Relaxed point defects in ZnCd3S4 (Pmn21)

Each is one defect in a periodic cell, named by the atoms that it adds and removes. Nearby atoms may have rearranged, and its site needn't be the most stable one. Unless it was free, the lattice is the bulk crystal's, which may come from another functional.

In in place of one Cd atom (Cd17InS24Zn6, charge +1), relaxed in r2SCAN:
48
Lattice="0 7.0482 -6.638 8.1379 0 -6.638 -8.1379 -7.0482 -6.638" pbc="T T T"
S 0.007 -1.236 -17.57
Cd -0.036 1.092 -16.599
S 4.046 1.203 -14.292
S -4.101 1.228 -14.241
S -1.927 -2.294 -14.051
S 0.016 0.987 -14.061
S 0.035 -6.006 -14.028
S 1.934 -2.348 -14.019
S 6.225 4.768 -14.033
Cd -4.07 -1.168 -13.266
Zn -0.029 -1.202 -13.253
Cd -1.98 2.333 -13.251
Cd -2.06 -4.699 -13.242
Cd 2.027 2.328 -13.245
S -0.004 -1.237 -10.939
S 2.141 -4.782 -10.784
S -2.161 -4.777 -10.701
S -4.069 -1.043 -10.726
S 4.077 -1.037 -10.731
S -2.136 2.276 -10.722
S 2.14 2.262 -10.711
S 5.983 2.264 -10.731
S 4.066 6.013 -10.716
Zn -4.104 -5.879 -9.992
Cd -6.091 -2.366 -9.971
Zn -4.032 1.156 -9.98
Zn 4.061 1.171 -9.954
Cd 2.038 4.686 -9.954
Cd 6.085 4.68 -9.963
Cd -2.042 -2.352 -9.934
Cd 2.046 -2.32 -9.944
Cd -0.001 1.103 -9.945
S 4.08 1.199 -7.622
S -1.912 -2.308 -7.399
S 1.93 -2.308 -7.412
S -0.005 1.008 -7.405
S 1.931 4.751 -7.405
In -6.109 -4.73 -6.639
Zn 0.014 -1.197 -6.643
Cd -4.021 -1.112 -6.628
Cd 4.067 -1.138 -6.63
Cd -2.037 2.329 -6.645
Cd 2.025 2.317 -6.645
Zn 0.02 5.815 -6.616
S 0.005 -1.237 -4.307
S 2.128 2.268 -4.086
Cd -0.021 1.102 -3.362
Cd -2.038 -2.348 -3.3

In in place of one Cd atom (Cd17InS24Zn6, charge -1), loosely relaxed in r2SCAN:
48
Lattice="0 7.0482 -6.638 8.1379 0 -6.638 -8.1379 -7.0482 -6.638" pbc="T T T"
In 0.097 0.627 -16.756
S -4.045 1.23 -14.261
S 4.122 1.292 -14.261
S 6.142 4.806 -14.195
S 1.896 -2.243 -14.064
S 0.002 -6.029 -14
S -1.895 -2.267 -14.04
S 0.012 1.083 -13.986
Cd -4.046 -1.102 -13.27
Cd -2.01 2.369 -13.276
Cd 2.045 2.356 -13.279
Cd -2.048 -4.696 -13.229
Zn -0.001 -1.107 -13.246
S -0.039 -1.208 -10.915
S 4.001 -1.005 -10.761
S 4.162 5.991 -10.757
S -2.098 -4.745 -10.699
S 2.205 -4.683 -10.743
S -4.115 -0.99 -10.716
S 5.911 2.171 -10.663
S -2.121 2.289 -10.733
S 2.135 2.282 -10.731
Zn -3.973 -5.899 -9.964
Cd -6.139 -2.338 -9.968
Zn -4.065 1.247 -9.96
Cd 2.083 4.72 -10.048
Cd -2.096 -2.349 -9.943
Cd 2.005 -2.327 -9.927
Cd -0.001 1.138 -9.947
Zn 4 1.156 -9.895
Cd 6.14 4.651 -9.937
S 4.001 1.286 -7.57
S 2.002 4.802 -7.535
S -1.954 -2.244 -7.392
S 1.909 -2.249 -7.382
S -0.005 1.071 -7.395
Zn 0.001 5.817 -6.776
Cd -4.105 -1.053 -6.673
Cd 4.068 -1.071 -6.666
Cd -6.083 -4.674 -6.628
Zn -0.019 -1.141 -6.645
Cd -1.975 2.458 -6.546
Cd 1.952 2.455 -6.517
S -0.009 4.685 -4.795
S 0.006 -1.192 -4.317
S 2.234 2.192 -4.004
Cd -2.093 -2.318 -3.433
Cd 0.003 1.159 -3.305
